Relaxed structures from a DFT study of the reaction C (adatom) + Si (top layer) → C (top layer) + Si (adatom) (incorporation of an adatom) on clean Si(001)-2×1, strained by +1.5% in its plane

They can include metastable forms and reference structures, such as a clean host or a free molecule. Learned potentials proposed many of the starting structures, and made any amorphous part.

A slab (CH32Si112), relaxed in r2SCAN+rVV10 with the first 64 atoms held:
145
Lattice="15.6054 0 0 0 15.6054 0 0 0 22.5" pbc="T T F"
H 1.951 0.807 6
H 5.852 0.807 6
H 9.753 0.807 6
H 13.655 0.807 6
H 1.951 3.094 6
H 5.852 3.094 6
H 9.753 3.094 6
H 13.655 3.094 6
H 1.951 4.708 6
H 5.852 4.708 6
H 9.753 4.708 6
H 13.655 4.708 6
H 1.951 6.996 6
H 5.852 6.996 6
H 9.753 6.996 6
H 13.655 6.996 6
H 1.951 8.61 6
H 5.852 8.61 6
H 9.753 8.61 6
H 13.655 8.61 6
H 1.951 10.897 6
H 5.852 10.897 6
H 9.753 10.897 6
H 13.655 10.897 6
H 1.951 12.511 6
H 5.852 12.511 6
H 9.753 12.511 6
H 13.655 12.511 6
H 1.951 14.798 6
H 5.852 14.798 6
H 9.753 14.798 6
H 13.655 14.798 6
Si 1.951 1.951 6.955
Si 5.852 1.951 6.955
Si 9.753 1.951 6.955
Si 13.655 1.951 6.955
Si 1.951 5.852 6.955
Si 5.852 5.852 6.955
Si 9.753 5.852 6.955
Si 13.655 5.852 6.955
Si 1.951 9.753 6.955
Si 5.852 9.753 6.955
Si 9.753 9.753 6.955
Si 13.655 9.753 6.955
Si 1.951 13.655 6.955
Si 5.852 13.655 6.955
Si 9.753 13.655 6.955
Si 13.655 13.655 6.955
Si 0 1.951 8.3
Si 3.901 1.951 8.3
Si 7.803 1.951 8.3
Si 11.704 1.951 8.3
Si 0 5.852 8.3
Si 3.901 5.852 8.3
Si 7.803 5.852 8.3
Si 11.704 5.852 8.3
Si 0 9.753 8.3
Si 3.901 9.753 8.3
Si 7.803 9.753 8.3
Si 11.704 9.753 8.3
Si 0 13.655 8.3
Si 3.901 13.655 8.3
Si 7.803 13.655 8.3
Si 11.704 13.655 8.3
Si 3.969 0.003 9.647
Si 15.584 -0.001 9.647
Si 7.739 3.898 9.635
Si 11.722 3.894 9.64
Si 15.548 3.9 9.638
Si 3.949 7.805 9.62
Si 7.781 7.805 9.624
Si 11.788 7.807 9.607
Si 15.599 7.806 9.639
Si 7.748 11.702 9.65
Si 7.788 0.004 9.652
Si 11.743 0.003 9.659
Si 3.926 3.904 9.65
Si 3.928 11.698 9.657
Si 11.714 11.704 9.651
Si 15.534 11.699 9.65
Si 9.804 7.83 10.807
Si 9.763 0.013 10.928
Si 1.922 3.901 10.88
Si 9.719 3.865 10.868
Si 1.986 7.803 10.881
Si 1.917 11.701 10.881
Si 9.724 11.723 10.905
Si 1.982 15.603 10.88
Si 5.853 7.811 11.046
Si 5.889 0.008 11.108
Si 5.839 3.915 11.102
Si 13.63 3.894 11.083
Si 13.689 7.81 11.067
Si 5.845 11.683 11.115
Si 13.61 11.689 11.113
Si 13.672 15.597 11.096
Si 9.797 5.863 12.035
Si 9.767 9.742 12.149
Si 1.952 1.95 12.185
Si 1.958 5.852 12.186
Si 1.947 9.752 12.192
Si 1.945 13.652 12.188
Si 9.735 13.66 12.221
Si 9.731 1.973 12.251
Si 13.68 5.867 12.445
Si 13.657 1.945 12.49
Si 5.858 1.974 12.513
Si 5.855 5.899 12.467
Si 5.875 9.701 12.502
Si 13.632 9.717 12.514
Si 5.85 13.649 12.495
Si 13.64 13.648 12.506
Si 8.019 6.09 13.512
Si 11.578 5.909 13.571
Si 11.601 1.837 13.744
Si 3.78 1.853 13.716
Si 0.121 2.052 13.715
Si 0.121 5.753 13.71
Si 3.794 5.966 13.717
Si 8.002 9.486 13.658
Si 3.79 9.636 13.715
Si 11.527 9.658 13.732
Si 0.111 9.845 13.723
Si 0.113 13.547 13.72
Si 7.901 13.522 13.739
Si 11.565 13.744 13.738
Si 3.779 13.752 13.714
Si 7.9 2.148 13.799
C 8.56 7.76 14.305
Si 2.909 3.911 14.44
Si 10.747 3.908 14.363
Si 1 7.8 14.45
Si 2.911 11.692 14.439
Si 0.996 15.601 14.443
Si 8.765 0.027 14.484
Si 10.683 11.696 14.456
Si 10.502 7.707 14.707
Si 8.473 11.52 14.936
Si 8.558 4.195 14.964
Si 0.677 3.905 15.124
Si 3.227 7.802 15.14
Si 0.68 11.697 15.13
Si 3.224 15.604 15.127
Si 10.992 15.6 15.109
Si 8.684 7.094 16.12
